Relaxed point defects in Cu2ZnSiTeSe3 (Cm)

Each is one defect in a periodic cell, named by the atoms that it adds and removes. Nearby atoms may have rearranged, and its site needn't be the most stable one. Unless it was free, the lattice is the bulk crystal's, which may come from another functional.

Cr in place of one Cu atom (CrCu11Se18Si6Te6Zn6, charge +1, atomic moments summing to 3.3 μB), relaxed in HSE06:
48
Lattice="7.9517 -3.9651 -5.6459 4.0701 -7.9302 5.6434 -4.0701 -7.9302 -5.6434" pbc="T T T"
Se 4.014 -7.908 -7.155
Te 3.817 -11.886 -7.05
Cu 3.973 -13.995 -5.637
Cu -0.043 -10.033 -5.639
Cu 3.921 -9.785 -5.641
Cu 3.952 -6.071 -5.572
Se 1.94 -13.998 -4.354
Se 5.958 -13.742 -4.31
Se -2.04 -10.042 -4.274
Se 5.945 -10.029 -4.325
Se 1.93 -9.777 -4.296
Se 1.917 -6.071 -4.29
Se 5.976 -5.777 -4.302
Se 5.861 -17.93 -4.226
Se -1.977 -5.802 -4.22
Zn 2.074 -11.896 -2.983
Si 5.906 -11.877 -2.951
Si 9.873 -7.966 -2.954
Zn 6.048 -7.922 -2.966
Zn 6.036 -15.79 -2.895
Si 9.912 -15.814 -2.883
Zn -1.964 -7.961 -2.868
Si 1.891 -7.928 -2.92
Zn 2.027 -3.959 -2.938
Si 5.887 -3.961 -2.891
Se 4.084 -11.883 -1.564
Se 0.084 -7.956 -1.495
Se 8.081 -7.923 -1.547
Se 4.06 -3.961 -1.527
Te 3.86 -15.863 -1.416
Te -0.107 -11.969 -1.45
Te 7.884 -11.933 -1.43
Te 3.902 -7.941 -1.447
Te -0.104 -3.892 -1.386
Cu 4.023 -13.742 -0.053
Cu 8.014 -9.812 -0.068
Cr 0.007 -14.225 0.007
Cu 4.046 -10.033 -0.011
Cu 0 -9.865 -0.011
Cu -0.01 -6.032 -0.032
Cu 4.002 -5.844 -0.048
Cu 0.032 -1.734 0.006
Se 2.012 -10.073 1.301
Se 6.041 -9.804 1.304
Se 1.997 -5.818 1.294
Zn 1.96 -7.949 2.589
Si 6.025 -7.931 2.623
Se 4.097 -7.997 3.906

Cr in place of one Cu atom (CrCu11Se18Si6Te6Zn6, atomic moments summing to 3.9 μB), loosely relaxed in HSE06:
48
Lattice="7.9517 -3.9651 -5.6459 4.0701 -7.9302 5.6434 -4.0701 -7.9302 -5.6434" pbc="T T T"
Se 4.016 -7.908 -7.175
Te 3.798 -11.886 -7.069
Cu 3.926 -9.785 -5.654
Cu 3.967 -13.99 -5.645
Cu -0.045 -10.02 -5.637
Cu 3.956 -6.066 -5.597
Cu 7.966 -5.746 -5.6
Se 1.941 -14.001 -4.344
Se 5.959 -13.748 -4.312
Se -2.052 -10.012 -4.294
Se 5.946 -10.025 -4.325
Se 1.942 -9.762 -4.302
Se 1.933 -6.059 -4.296
Se 5.953 -5.782 -4.286
Se 5.864 -17.94 -4.247
Se -1.937 -5.807 -4.211
Zn 2.024 -11.889 -2.963
Si 5.903 -11.88 -2.957
Zn 6.05 -7.917 -2.954
Zn 6.026 -15.822 -2.908
Si 9.926 -15.829 -2.9
Zn -1.976 -7.941 -2.885
Si 1.884 -7.916 -2.926
Zn 2.017 -3.945 -2.93
Si 5.862 -3.939 -2.903
Se 4.077 -11.877 -1.575
Se 8.096 -7.917 -1.557
Te 7.896 -11.932 -1.462
Se 0.083 -7.949 -1.503
Se 4.049 -3.968 -1.508
Te 3.844 -15.861 -1.431
Te -0.12 -11.978 -1.438
Te 3.889 -7.952 -1.448
Te -0.116 -3.905 -1.384
Cu 4.039 -13.738 -0.061
Cu 8.019 -9.815 -0.083
Cu 4.039 -10.039 0.002
Cu -0.007 -9.873 -0.027
Cu -0.004 -6.042 -0.036
Cu 3.998 -5.859 -0.03
Cr 0.063 -14.244 0.088
Se 2.001 -10.067 1.301
Se 6.049 -9.806 1.295
Se 1.992 -5.795 1.307
Zn 2.038 -7.933 2.604
Si 5.977 -7.94 2.642
Si 1.964 -3.956 2.696
Se 4.108 -8.041 3.932

Cr in place of one Cu atom (CrCu11Se18Si6Te6Zn6, charge -1, atomic moments summing to 3.4 μB), relaxed in HSE06:
48
Lattice="7.9517 -3.9651 -5.6459 4.0701 -7.9302 5.6434 -4.0701 -7.9302 -5.6434" pbc="T T T"
Se 4.015 -7.91 -7.169
Te 3.8 -11.884 -7.046
Cr 8.001 -18.238 -5.57
Cu 3.984 -14.004 -5.645
Cu -0.047 -10.012 -5.635
Cu 3.936 -9.777 -5.643
Cu 3.961 -6.078 -5.583
Cu 7.99 -5.71 -5.573
Se 1.95 -13.989 -4.343
Se 5.965 -13.749 -4.306
Se 5.953 -10.026 -4.314
Se -2.04 -9.949 -4.276
Se 1.938 -9.767 -4.301
Se 1.926 -6.046 -4.287
Se 5.958 -5.788 -4.275
Se 5.869 -17.941 -4.223
Se -1.947 -5.831 -4.208
Zn 2.004 -11.884 -2.966
Si 5.908 -11.883 -2.951
Zn 6.052 -7.919 -2.954
Zn 6.027 -15.819 -2.912
Zn -1.989 -7.919 -2.911
Si 1.863 -7.915 -2.925
Zn 1.991 -3.936 -2.93
Si 5.861 -3.947 -2.89
Se 4.071 -11.879 -1.578
Se 8.101 -7.92 -1.558
Te 7.907 -11.938 -1.451
Se 0.068 -7.952 -1.502
Te 3.884 -7.944 -1.452
Se 4.034 -3.962 -1.506
Te 3.842 -15.855 -1.444
Te -0.128 -11.973 -1.43
Te -0.13 -3.897 -1.36
Cu 4.032 -13.736 -0.06
Cu 8.047 -9.815 -0.088
Cu 4.053 -10.037 -0.005
Cu 0.008 -9.87 -0.02
Cu 0.009 -6.05 -0.029
Cu 4.005 -5.857 -0.028
Se 2.016 -10.054 1.299
Se 6.062 -9.815 1.284
Se 2 -5.851 1.309
Zn 2.018 -7.948 2.549
Si 5.963 -7.943 2.628
Si 1.975 -11.864 2.728
Si 1.966 -3.96 2.653
Se 4.09 -8.058 3.907
